Relaxed structures from a DFT study of a Pt vacancy in a stack of amorphous HfO2 between Pt(111) electrodes

They can include metastable forms and reference structures, such as a clean host or a free molecule. Learned potentials proposed many of the starting structures, and made any amorphous part.

A periodic cell (Hf46O92Pt74), relaxed in r2SCAN:
212
Lattice="10.0476 0 0 0.3865 10.0402 0 -0.5314 -0.224 28.2501" pbc="T T T"
Pt 7.522 2.078 -0.001
Pt 2.732 3.164 0.03
Pt 4.265 8.54 0.013
Pt 6.26 6.453 0.111
Pt 9.025 7.344 0.068
Pt 7.041 9.352 0.065
Pt 9.778 9.959 0.054
Pt 4.57 1.224 0.162
Pt 5.386 3.828 0.152
Pt 3.561 5.885 0.189
Pt 9.747 4.224 2.194
Pt 6.232 0.908 2.315
Pt 8.927 1.556 2.274
Pt 7.014 3.593 2.303
Pt 7.78 6.213 2.32
Pt 5.832 8.214 2.294
Pt 8.527 8.91 2.326
Pt 3.467 0.148 2.393
Pt 1.536 2.154 2.351
Pt 4.233 2.858 2.435
Pt 2.353 4.851 2.382
Pt 0.451 6.861 2.361
Pt 3.129 7.559 2.402
Pt 1.183 9.517 2.401
Pt 5.05 5.545 2.472
Pt 8.549 3.156 4.52
Pt 5.451 9.788 4.548
Pt 7.771 0.443 4.587
Pt 0.388 1.14 4.617
Pt 3.082 1.784 4.627
Pt 5.835 2.478 4.561
Pt 1.156 3.86 4.591
Pt 6.601 5.148 4.645
Pt 9.298 5.799 4.627
Pt 7.382 7.792 4.588
Pt 3.858 4.502 4.69
Pt 1.919 6.501 4.704
Pt 4.669 7.154 4.705
Pt 10.052 8.463 4.674
Pt 2.679 9.126 4.703
Pt 4.71 1.325 6.743
Pt 7.385 2.039 6.782
Pt 2.688 3.408 6.847
Pt 7.015 9.371 6.842
Pt 9.311 0.038 6.924
Pt 1.949 0.702 6.898
Pt -0.009 2.746 6.871
Pt 5.431 4.094 6.9
Pt 8.141 4.741 6.867
Pt 8.91 7.406 6.922
Pt 4.286 8.721 6.902
Pt 0.788 5.4 7.045
Pt 3.516 6.064 7.006
Pt 6.169 6.701 6.989
Pt 1.531 8.063 7.083
Pt 4.271 2.817 8.947
Pt 6.235 0.934 9.117
Pt 1.589 2.337 9.133
Pt 7.002 3.55 9.064
Pt 3.579 0.25 9.152
Pt 8.89 1.579 9.244
Pt 2.363 4.98 9.207
Pt 7.73 6.31 9.155
Pt 3.184 7.675 9.212
Pt 5.873 8.3 9.223
Pt 9.618 4.263 9.293
Pt 1.202 9.773 9.308
Pt 0.379 7.006 9.379
Pt 8.512 8.97 9.356
O 5.373 4.625 11.056
O 2.909 5.049 11.201
O 9.308 4.274 11.337
O 3.255 7.758 11.259
O 0.95 0.11 11.381
Hf 3.923 3.126 11.509
Hf 4.885 6.564 11.516
O 10.008 6.808 11.481
Hf 7.207 4.07 11.848
Hf 9 0.787 11.856
O 3.741 0.978 11.905
O 5.858 8.337 11.918
Hf 1.413 8.168 12.028
Hf 7.944 7.94 12.096
O 7.169 -0.033 12.202
Hf 1.035 4.895 12.211
O 7.028 6.082 12.286
O 8.017 2.365 12.567
O 2.215 3.133 12.619
O 5.509 2.798 12.726
O 9.66 8.957 12.956
Hf 5.285 0.177 13.079
Hf 2.106 1.136 13.337
O 0.151 1.644 13.288
O 1.853 6.5 13.272
O 4.677 6.409 13.507
O 2.246 9.054 13.667
O 7.253 4.218 14.015
O 0.117 4.442 13.971
O 7.727 7.724 14.123
O 3.983 1.505 14.342
Hf 8.858 2.776 14.43
O 4.695 9.057 14.471
Hf 6.511 6.088 14.598
Hf 3.279 7.481 14.58
O 6.403 0.856 14.736
Hf 5.583 2.828 14.831
Hf 9.359 8.814 15.126
O 8.926 0.904 15.366
O 1.849 1.195 15.369
O 0.266 7.115 15.449
O 5.048 4.569 15.56
Hf 0.803 5.307 15.741
O 2.718 5.784 15.8
Hf 3.694 0.216 16.122
O 7.336 2.871 16.129
O 5.383 6.992 16.11
O 9.835 3.367 16.189
O 7.709 5.981 16.285
O 3.112 8.366 16.419
O 7.979 8.862 16.563
O 4.908 1.885 16.655
Hf 7.018 0.81 16.805
O 0.526 9.325 16.753
Hf 0.444 1.365 16.883
Hf 4.229 5.62 17.222
Hf 8.257 4.393 17.393
O 5.725 9.515 17.432
Hf 6.752 7.608 17.618
O 2.153 0.459 17.729
O 0.238 5.238 17.722
O 8.734 1.214 17.915
Hf 1.774 8.395 17.98
O 3.261 4.006 18.141
O 6.031 4.399 18.076
Hf 4.833 2.755 18.496
O 0.944 2.668 18.6
O 2.544 6.46 18.56
O 5.095 6.826 18.731
O 6.552 1.568 18.836
O 7.811 6.159 18.882
O 8.331 3.717 19.236
O 4.091 1.092 19.341
Hf 1.464 4.591 19.332
O 7.383 8.555 19.44
O 0.335 7.968 19.512
Hf 2.123 1.295 19.661
O 2.791 8.89 19.675
Hf 8.606 1.797 19.89
O 0.246 0.507 19.957
Hf 5.76 0.046 20.068
Hf 6.619 4.735 20.121
Hf 3.731 7.109 20.295
O 4.967 3.567 20.369
Hf 8.738 7.277 20.405
O 2.312 3.008 20.775
O 0.117 5.375 20.844
O 2.646 5.451 20.976
O 7.442 0.7 21.11
O 5.072 8.564 21.204
Hf 1.25 9.028 21.206
O 5.126 5.871 21.33
O 7.338 3.264 21.376
O 9.722 2.523 21.517
O 7.679 5.828 21.537
O 2.325 0.514 21.644
O 5.051 1.071 21.713
Hf 3.81 3.962 22.027
O 0.016 7.684 22.087
O 2.625 7.729 22.061
O 7.759 8.326 22.222
Hf 8.949 4.25 22.343
Hf 6.201 7.153 22.472
Hf 1.154 1.901 22.742
Hf 1.346 6.116 22.667
O 0.096 0.073 22.778
Hf 6.649 1.829 22.759
Hf 3.891 -0.128 22.905
O 0.954 4.063 23.039
O 3.005 2.564 23.336
O 5.496 3.567 23.26
O 3.035 5.239 23.684
O 9.4 5.757 23.673
Hf 9.172 8.852 23.738
O 5.167 8.303 23.824
O 8.051 3.174 23.923
O 7.811 0.615 23.974
O 5.165 0.923 24.119
O 6.297 6.046 24.123
O 2.481 0.01 24.361
O 0.875 7.571 24.598
O 0.693 2.3 24.762
Hf 2.295 3.788 24.908
Hf 6.141 4.293 25.102
O 8.06 7.752 25.163
Hf 8.886 1.737 25.357
O -0.352 -0.133 25.483
Hf 9.376 6.176 25.597
Hf 5.851 7.64 25.596
O 4.24 3.302 25.687
Hf 1.913 8.959 25.66
Hf 5.059 1.347 26.009
O 6.818 2.274 26.047
O 0.987 4.982 25.978
O 7.958 4.789 26.066
O 3.79 8.167 26.205
O 6.247 9.509 26.325
O 5.418 5.823 26.389
Pt -0.411 2.299 28.05
Pt 0.493 4.987 28.124
Pt 1.448 0.316 28.196
Pt 7.883 4.486 28.155
Pt 1.064 7.705 28.204

A periodic cell (Hf46O92Pt74), relaxed in r2SCAN:
212
Lattice="10.0476 0 0 0.3865 10.0402 0 -0.5314 -0.224 28.2501" pbc="T T T"
Pt 7.502 2.074 0.021
Pt 2.713 3.153 0.027
Pt 4.241 8.534 0.011
Pt 6.242 6.449 0.116
Pt 9.004 7.336 0.077
Pt 7.019 9.346 0.08
Pt 9.753 9.951 0.088
Pt 4.553 1.217 0.162
Pt 5.369 3.824 0.151
Pt 3.54 5.878 0.183
Pt 9.704 4.241 2.195
Pt 6.208 0.92 2.338
Pt 8.891 1.57 2.313
Pt 6.984 3.609 2.319
Pt 7.746 6.23 2.336
Pt 5.796 8.223 2.297
Pt 3.432 0.156 2.393
Pt 1.499 2.165 2.351
Pt 4.201 2.864 2.427
Pt 2.308 4.866 2.371
Pt 0.406 6.882 2.387
Pt 3.087 7.568 2.394
Pt 8.489 8.924 2.351
Pt 1.145 9.532 2.426
Pt 5.018 5.553 2.466
Pt 5.413 9.806 4.548
Pt 0.349 1.181 4.636
Pt 3.042 1.801 4.62
Pt 5.797 2.502 4.575
Pt 8.492 3.198 4.559
Pt 1.092 3.892 4.575
Pt 7.341 7.834 4.602
Pt 7.727 0.51 4.66
Pt 3.796 4.522 4.662
Pt 6.559 5.18 4.657
Pt 9.248 5.834 4.669
Pt 1.861 6.528 4.713
Pt 4.621 7.17 4.686
Pt 10.001 8.509 4.707
Pt 2.633 9.146 4.707
Pt 4.665 1.337 6.734
Pt 2.596 3.445 6.814
Pt 1.899 0.733 6.896
Pt 7.313 2.148 6.896
Pt 9.964 2.798 6.877
Pt 5.331 4.129 6.868
Pt 8.071 4.801 6.925
Pt 8.867 7.46 6.941
Pt 4.24 8.732 6.886
Pt 6.97 9.41 6.856
Pt 9.261 0.093 6.959
Pt 3.457 6.087 7
Pt 6.119 6.729 6.986
Pt 0.741 5.441 7.097
Pt 1.489 8.095 7.103
Pt 4.135 2.82 8.897
Pt 3.509 0.251 9.131
Pt 6.149 0.939 9.142
Pt 1.482 2.388 9.112
Pt 6.779 3.609 9.124
Pt 7.729 6.417 9.178
Pt 3.146 7.681 9.217
Pt 5.826 8.331 9.211
Pt 8.811 1.627 9.28
Pt 9.51 4.3 9.318
Pt 2.306 5.008 9.266
Pt 1.148 9.818 9.321
Pt 0.361 7.042 9.414
Pt 8.475 9.026 9.388
O 5.6 4.585 10.757
O 3.104 5.066 11.247
O 3.305 7.752 11.258
O 0.986 0.134 11.4
O 9.352 4.269 11.395
Hf 3.988 3.111 11.47
Hf 4.92 6.51 11.476
O 10.019 6.819 11.507
Hf 9.009 0.781 11.867
O 3.851 1.005 11.905
Hf 7.303 4.086 11.887
O 5.867 8.302 11.898
Hf 1.452 8.18 12.01
Hf 7.979 7.917 12.082
O 7.188 -0.075 12.224
Hf 1.126 4.891 12.207
O 7.007 6.071 12.297
O 2.251 3.107 12.524
O 7.963 2.32 12.613
O 5.48 3.116 12.781
O 9.699 8.958 12.959
Hf 5.309 0.083 13.101
O 1.897 6.507 13.249
Hf 2.135 1.137 13.311
O 0.177 1.676 13.259
O 4.704 6.381 13.48
O 2.315 9.061 13.64
O 7.397 4.262 14.047
O 0.235 4.419 13.969
O 7.753 7.715 14.114
O 4.025 1.478 14.315
Hf 8.915 2.781 14.429
O 4.739 9.007 14.489
Hf 6.532 6.083 14.596
Hf 3.312 7.456 14.569
O 6.415 0.839 14.727
Hf 5.607 2.825 14.839
Hf 9.381 8.808 15.121
O 1.866 1.216 15.341
O 8.957 0.903 15.351
O 0.3 7.109 15.432
O 5.1 4.57 15.564
Hf 0.836 5.304 15.752
O 2.751 5.767 15.792
Hf 3.72 0.202 16.117
O 7.351 2.857 16.128
O 5.395 6.986 16.105
O 9.847 3.377 16.196
O 7.72 6.003 16.304
O 3.12 8.359 16.404
O 4.905 1.892 16.65
O 8.002 8.862 16.56
O 0.55 9.324 16.745
Hf 7.04 0.806 16.8
Hf 0.469 1.361 16.875
Hf 4.258 5.614 17.229
Hf 8.268 4.398 17.39
O 5.733 9.515 17.392
Hf 6.77 7.606 17.612
O 2.182 0.46 17.714
O 0.253 5.241 17.728
O 8.757 1.214 17.904
Hf 1.793 8.391 17.976
O 3.281 4.003 18.14
O 6.043 4.398 18.078
Hf 4.85 2.747 18.5
O 0.966 2.665 18.591
O 2.563 6.459 18.555
O 5.112 6.832 18.728
O 6.568 1.555 18.827
O 7.822 6.158 18.887
O 8.341 3.714 19.228
O 4.112 1.083 19.346
Hf 1.482 4.589 19.335
O 7.397 8.561 19.43
O 0.349 7.969 19.507
Hf 2.142 1.293 19.656
O 2.806 8.892 19.669
O 0.264 0.506 19.944
Hf 8.625 1.796 19.883
Hf 5.781 0.047 20.087
Hf 6.633 4.736 20.125
Hf 3.746 7.111 20.296
O 4.981 3.567 20.37
Hf 8.751 7.279 20.404
O 2.33 3.008 20.767
O 0.132 5.379 20.842
O 2.662 5.45 20.974
O 7.461 0.709 21.113
O 5.083 8.566 21.204
Hf 1.261 9.03 21.203
O 5.141 5.875 21.328
O 7.352 3.268 21.376
O 9.743 2.53 21.499
O 7.692 5.831 21.539
O 2.335 0.516 21.641
O 5.067 1.075 21.722
Hf 3.822 3.962 22.03
O 0.026 7.688 22.084
O 2.634 7.729 22.054
O 7.767 8.331 22.212
Hf 8.963 4.25 22.341
Hf 6.213 7.156 22.475
Hf 1.162 1.903 22.74
Hf 1.354 6.118 22.669
O 0.099 0.08 22.766
Hf 6.663 1.836 22.769
Hf 3.899 -0.119 22.913
O 0.964 4.063 23.036
O 3.014 2.563 23.333
O 5.509 3.572 23.267
O 3.043 5.238 23.684
O 9.41 5.76 23.671
Hf 9.181 8.856 23.737
O 5.177 8.311 23.823
O 8.086 3.161 23.912
O 7.812 0.611 23.978
O 5.169 0.93 24.127
O 6.296 6.051 24.126
O 2.481 0.01 24.358
O 0.882 7.573 24.594
O 0.706 2.298 24.762
Hf 2.295 3.788 24.91
Hf 6.13 4.303 25.117
O 8.063 7.758 25.156
Hf 8.894 1.739 25.356
O -0.343 -0.13 25.472
Hf 9.373 6.179 25.598
Hf 5.852 7.647 25.598
O 4.237 3.305 25.691
Hf 1.914 8.96 25.661
Hf 5.067 1.353 26.018
O 6.821 2.285 26.038
O 0.982 4.981 25.973
O 7.948 4.798 26.057
O 3.791 8.17 26.204
O 6.246 9.511 26.336
O 5.407 5.832 26.391
Pt 9.612 2.288 28.053
Pt 0.477 4.97 28.117
Pt 1.423 0.308 28.204
Pt 7.871 4.477 28.152
Pt 1.036 7.697 28.208

A periodic cell (Hf46O92Pt74), relaxed in r2SCAN:
212
Lattice="10.0476 0 0 0.3865 10.0402 0 -0.5314 -0.224 28.2501" pbc="T T T"
Pt 2.712 3.154 -0.002
Pt 9.757 9.943 0.045
Pt 4.544 1.209 0.138
Pt 5.366 3.814 0.138
Pt 6.236 6.444 0.112
Pt 8.998 7.33 0.074
Pt 7.021 9.341 0.055
Pt 3.54 5.87 0.171
Pt 9.713 4.204 2.196
Pt 6.2 0.887 2.296
Pt 8.899 1.54 2.26
Pt 1.506 2.136 2.333
Pt 6.983 3.566 2.303
Pt 7.753 6.187 2.331
Pt 5.807 8.187 2.273
Pt 8.499 8.889 2.325
Pt 3.436 0.122 2.367
Pt 4.201 2.83 2.416
Pt 2.324 4.826 2.359
Pt 0.415 6.841 2.364
Pt 3.095 7.534 2.37
Pt 1.151 9.5 2.384
Pt 5.027 5.514 2.457
Pt 8.514 3.14 4.522
Pt 5.42 9.764 4.517
Pt 7.745 0.428 4.554
Pt 0.347 1.111 4.596
Pt 3.044 1.748 4.606
Pt 5.793 2.444 4.552
Pt 1.123 3.834 4.568
Pt 7.351 7.766 4.593
Pt 3.829 4.47 4.666
Pt 6.566 5.111 4.656
Pt 9.25 5.775 4.651
Pt 1.886 6.469 4.673
Pt 4.642 7.126 4.66
Pt 9.998 8.421 4.693
Pt 2.628 9.091 4.663
Pt 4.657 1.311 6.734
Pt 7.344 2.015 6.764
Pt 2.662 3.364 6.817
Pt 4.242 8.704 6.83
Pt 6.992 9.369 6.801
Pt 9.264 0.008 6.91
Pt 1.892 0.659 6.861
Pt 10.003 2.718 6.851
Pt 5.383 4.054 6.908
Pt 8.076 4.689 6.918
Pt 0.735 5.372 6.99
Pt 3.49 6.046 6.952
Pt 6.138 6.666 6.963
Pt 8.821 7.335 7.008
Pt 1.474 8.025 7.05
Pt 4.226 2.811 8.988
Pt 3.516 0.234 9.097
Pt 6.182 0.898 9.091
Pt 1.542 2.297 9.095
Pt 6.929 3.482 9.108
Pt 2.339 4.928 9.101
Pt 5.802 8.31 9.115
Pt 8.848 1.56 9.239
Pt 3.151 7.637 9.161
Pt 9.578 4.245 9.258
Pt 7.598 6.275 9.258
Pt 0.36 6.986 9.349
Pt 8.47 8.961 9.338
Pt 1.154 9.738 9.292
O 2.731 4.928 11.077
O 3.262 7.723 11.222
O 9.348 4.264 11.305
O 0.95 0.108 11.369
O 5.233 4.686 11.456
O 7.209 6.184 11.484
Hf 4.98 6.703 11.486
O 0.055 6.81 11.466
Hf 3.89 3.123 11.553
Hf 7.188 4.053 11.762
Hf 9.045 0.837 11.861
O 3.686 0.975 11.956
Hf 1.459 8.185 12.048
O 5.906 8.418 12.047
Hf 7.968 8.031 12.07
O 7.213 0.052 12.203
Hf 1.011 4.936 12.217
O 8.079 2.439 12.57
O 5.552 2.601 12.695
O 2.246 3.176 12.737
O 9.682 8.982 12.974
Hf 5.312 0.288 13.078
O 0.172 1.663 13.323
O 1.916 6.514 13.301
Hf 2.123 1.169 13.386
O 4.802 6.537 13.513
O 2.283 9.071 13.682
O 7.173 4.367 13.891
O 0.085 4.481 13.993
O 7.762 7.541 14.014
O 3.975 1.591 14.401
Hf 8.862 2.823 14.432
O 4.714 9.165 14.54
Hf 3.344 7.529 14.603
O 6.437 0.929 14.742
Hf 5.588 2.87 14.807
Hf 6.463 6.112 14.759
Hf 9.371 8.823 15.136
O 8.936 0.937 15.381
O 1.86 1.19 15.42
O 0.244 7.116 15.468
O 5.05 4.604 15.593
Hf 0.84 5.326 15.741
O 2.746 5.841 15.825
O 7.365 2.961 16.076
Hf 3.672 0.28 16.155
O 9.87 3.385 16.203
O 5.347 7.054 16.187
O 7.704 6.037 16.372
O 3.109 8.421 16.438
O 7.909 8.881 16.475
O 4.971 1.899 16.668
Hf 7.019 0.849 16.805
O 0.5 9.33 16.766
Hf 0.424 1.391 16.906
Hf 4.218 5.65 17.286
Hf 8.301 4.43 17.424
O 5.771 9.554 17.59
O 0.253 5.271 17.725
Hf 6.769 7.645 17.697
O 2.117 0.481 17.765
O 8.716 1.237 17.924
Hf 1.775 8.423 18.001
O 3.252 4.019 18.146
O 6.032 4.433 18.095
Hf 4.84 2.788 18.511
O 0.919 2.701 18.629
O 2.564 6.484 18.582
O 5.117 6.841 18.787
O 6.56 1.629 18.86
O 7.826 6.176 18.927
O 8.337 3.739 19.248
O 4.072 1.134 19.333
Hf 1.459 4.621 19.369
O 0.354 7.976 19.533
O 7.44 8.582 19.461
Hf 2.112 1.338 19.682
O 2.801 8.91 19.695
Hf 8.606 1.819 19.917
Hf 5.757 0.063 20.023
O 0.24 0.52 19.963
Hf 6.623 4.752 20.142
Hf 3.736 7.139 20.334
O 4.961 3.598 20.382
Hf 8.766 7.281 20.447
O 2.315 3.058 20.779
O 0.105 5.39 20.848
O 2.634 5.496 21.014
O 7.439 0.705 21.109
O 5.098 8.577 21.201
Hf 1.26 9.055 21.222
O 7.349 3.269 21.377
O 5.122 5.884 21.367
O 9.735 2.539 21.533
O 7.679 5.833 21.565
O 2.324 0.552 21.65
O 5.049 1.076 21.692
Hf 3.812 3.997 22.048
O 0.043 7.701 22.106
O 2.652 7.781 22.101
O 7.783 8.327 22.229
Hf 8.957 4.265 22.364
Hf 6.215 7.167 22.488
Hf 1.359 6.147 22.732
O 0.102 0.093 22.79
Hf 6.643 1.829 22.751
Hf 1.159 1.922 22.773
Hf 3.896 -0.127 22.889
O 0.959 4.091 23.055
O 5.501 3.579 23.26
O 3.006 2.597 23.35
O 3.043 5.263 23.724
O 9.402 5.78 23.687
O 5.179 8.318 23.827
Hf 9.178 8.865 23.751
O 8.057 3.18 23.924
O 7.807 0.621 23.972
O 5.162 0.932 24.102
O 6.302 6.055 24.134
O 2.493 0.035 24.359
O 0.895 7.577 24.599
O 0.694 2.315 24.78
Hf 2.301 3.799 24.941
Hf 6.142 4.296 25.107
O 8.063 7.766 25.168
Hf 8.88 1.744 25.359
O -0.351 -0.125 25.479
Hf 9.366 6.191 25.619
Hf 5.845 7.639 25.601
O 4.249 3.307 25.695
Hf 1.926 8.977 25.655
Hf 5.054 1.345 25.996
O 6.812 2.276 26.036
O 0.975 4.994 25.978
O 7.955 4.795 26.067
O 3.789 8.163 26.186
O 6.244 9.513 26.315
O 5.412 5.818 26.389
Pt -0.432 2.291 28.044
Pt 0.475 4.978 28.12
Pt 1.425 0.305 28.182
Pt 6.97 1.844 28.241
Pt 7.867 4.474 28.158
Pt 1.035 7.693 28.188
Pt 3.711 8.301 28.246

A periodic cell (Hf46O92Pt74), relaxed in r2SCAN:
212
Lattice="10.0476 0 0 0.3865 10.0402 0 -0.5314 -0.224 28.2501" pbc="T T T"
Pt 7.496 2.053 0.006
Pt 2.709 3.134 0.009
Pt 4.551 1.199 0.145
Pt 5.366 3.808 0.141
Pt 6.235 6.434 0.11
Pt 9.005 7.307 0.092
Pt 7.017 9.321 0.065
Pt 9.75 9.925 0.076
Pt 3.528 5.856 0.171
Pt 9.709 4.23 2.186
Pt 6.207 0.897 2.316
Pt 8.895 1.549 2.291
Pt 1.498 2.151 2.338
Pt 6.986 3.586 2.306
Pt 7.747 6.206 2.345
Pt 5.802 8.2 2.276
Pt 3.428 0.133 2.374
Pt 4.197 2.841 2.415
Pt 2.308 4.851 2.373
Pt 0.395 6.869 2.426
Pt 3.079 7.547 2.378
Pt 8.496 8.899 2.352
Pt 1.145 9.521 2.41
Pt 5.015 5.525 2.452
Pt 8.5 3.178 4.534
Pt 5.411 9.787 4.522
Pt 7.73 0.483 4.624
Pt 0.337 1.155 4.623
Pt 3.033 1.778 4.604
Pt 5.793 2.471 4.559
Pt 1.095 3.872 4.575
Pt 6.566 5.144 4.645
Pt 4.62 7.149 4.639
Pt 7.35 7.81 4.606
Pt 3.799 4.497 4.66
Pt 9.25 5.812 4.721
Pt 1.863 6.501 4.728
Pt 9.989 8.473 4.747
Pt 2.614 9.122 4.682
Pt 4.637 1.331 6.727
Pt 2.607 3.416 6.817
Pt 4.221 8.713 6.831
Pt 6.972 9.395 6.823
Pt 9.246 0.046 6.949
Pt 1.872 0.704 6.872
Pt 7.304 2.095 6.858
Pt 9.959 2.775 6.861
Pt 5.342 4.095 6.862
Pt 8.049 4.746 6.948
Pt 6.112 6.705 6.926
Pt 3.469 6.063 6.993
Pt 0.757 5.407 7.131
Pt 8.818 7.378 7.06
Pt 1.469 8.061 7.098
Pt 4.152 2.844 8.927
Pt 3.457 0.249 9.086
Pt 6.122 0.875 9.113
Pt 1.485 2.356 9.098
Pt 6.775 3.451 9.143
Pt 5.757 8.344 9.116
Pt 3.109 7.658 9.199
Pt 8.809 1.585 9.252
Pt 9.484 4.267 9.296
Pt 2.327 4.987 9.31
Pt 7.598 6.397 9.265
Pt 1.123 9.763 9.32
Pt 0.313 6.982 9.427
Pt 8.447 9.003 9.391
O 6.16 5.107 10.358
O 3.314 7.732 11.243
O 3.285 5.006 11.259
O 0.976 0.128 11.394
O 9.409 4.265 11.392
Hf 3.902 2.962 11.474
Hf 4.943 6.532 11.498
O 10.006 6.814 11.524
Hf 7.392 4.157 11.836
Hf 8.998 0.786 11.852
O 3.838 0.924 11.911
Hf 1.449 8.174 11.983
O 5.868 8.302 11.953
Hf 7.989 7.922 12.108
O 7.19 -0.071 12.215
Hf 1.173 4.887 12.191
O 7.023 6.088 12.435
O 2.178 3.054 12.474
O 7.951 2.342 12.577
O 5.455 3.391 12.602
O 9.701 8.959 12.956
Hf 5.318 0.052 13.114
O 1.926 6.496 13.219
Hf 2.113 1.095 13.333
O 0.161 1.648 13.272
O 4.707 6.427 13.512
O 2.297 9.046 13.631
O 0.247 4.425 13.944
O 7.391 4.235 14.039
O 7.742 7.776 14.148
O 4.046 1.584 14.236
Hf 8.911 2.784 14.417
O 4.704 9.059 14.522
Hf 6.545 6.089 14.598
Hf 3.301 7.463 14.578
O 6.419 0.882 14.689
Hf 5.627 2.876 14.757
Hf 9.381 8.818 15.122
O 1.897 1.203 15.343
O 8.949 0.911 15.356
O 0.327 7.126 15.402
O 5.11 4.58 15.548
Hf 0.838 5.312 15.736
O 2.755 5.772 15.786
Hf 3.731 0.221 16.148
O 7.357 2.878 16.113
O 5.41 6.999 16.115
O 9.863 3.38 16.173
O 7.751 6.015 16.291
O 3.131 8.365 16.422
O 4.934 1.919 16.61
O 8.005 8.89 16.57
O 0.553 9.336 16.748
Hf 7.043 0.841 16.784
Hf 0.468 1.371 16.877
Hf 4.264 5.636 17.23
Hf 8.278 4.406 17.378
O 5.733 9.537 17.398
Hf 6.784 7.62 17.612
O 2.184 0.475 17.712
O 0.259 5.25 17.71
O 8.759 1.241 17.896
Hf 1.795 8.401 17.98
O 3.285 4.015 18.123
O 6.048 4.419 18.061
Hf 4.857 2.764 18.471
O 0.968 2.678 18.582
O 2.568 6.466 18.554
O 5.117 6.846 18.73
O 6.572 1.571 18.812
O 7.828 6.17 18.878
O 8.343 3.726 19.218
O 4.113 1.104 19.321
Hf 1.486 4.603 19.331
O 7.399 8.57 19.43
O 0.353 7.975 19.505
Hf 2.146 1.31 19.654
O 2.812 8.903 19.666
O 0.267 0.514 19.93
Hf 8.628 1.809 19.88
Hf 5.779 0.06 20.067
Hf 6.637 4.743 20.114
O 4.984 3.579 20.35
Hf 3.751 7.122 20.296
Hf 8.754 7.286 20.403
O 2.336 3.026 20.754
O 0.132 5.385 20.83
O 2.663 5.465 20.974
O 7.46 0.714 21.099
O 5.09 8.575 21.197
Hf 1.265 9.041 21.197
O 5.143 5.88 21.326
O 7.358 3.27 21.362
O -0.297 2.537 21.491
O 7.695 5.835 21.531
O 2.338 0.53 21.632
O 5.065 1.083 21.704
Hf 3.829 3.972 22.019
O 0.034 7.694 22.078
O 2.641 7.746 22.054
O 7.775 8.333 22.206
Hf 8.967 4.258 22.334
Hf 6.219 7.161 22.469
Hf 1.166 1.911 22.738
Hf 1.361 6.129 22.675
O 0.104 0.087 22.759
Hf 6.665 1.838 22.756
Hf 3.903 -0.119 22.899
O 0.968 4.072 23.029
O 3.017 2.574 23.322
O 5.514 3.575 23.252
O 3.049 5.245 23.679
O 9.412 5.767 23.665
Hf 9.186 8.857 23.733
O 5.182 8.314 23.816
O 8.087 3.165 23.9
O 7.816 0.613 23.965
O 5.174 0.931 24.111
O 6.301 6.051 24.117
O 2.491 0.015 24.351
O 0.891 7.574 24.587
O 0.709 2.303 24.755
Hf 2.303 3.793 24.905
Hf 6.139 4.3 25.106
O 8.068 7.758 25.149
Hf 8.897 1.739 25.346
O -0.34 -0.13 25.462
Hf 9.376 6.179 25.596
Hf 5.855 7.642 25.59
O 4.244 3.304 25.681
Hf 1.924 8.966 25.653
Hf 5.069 1.35 26.004
O 6.823 2.281 26.022
O 7.955 4.793 26.05
O 0.986 4.983 25.96
O 3.792 8.157 26.189
O 6.249 9.508 26.323
O 5.42 5.824 26.384
Pt 9.61 2.265 28.039
Pt 7.868 4.454 28.144
Pt 0.466 4.94 28.114
Pt 1.423 0.285 28.185
Pt 1.031 7.668 28.21
Pt 3.707 8.288 28.246
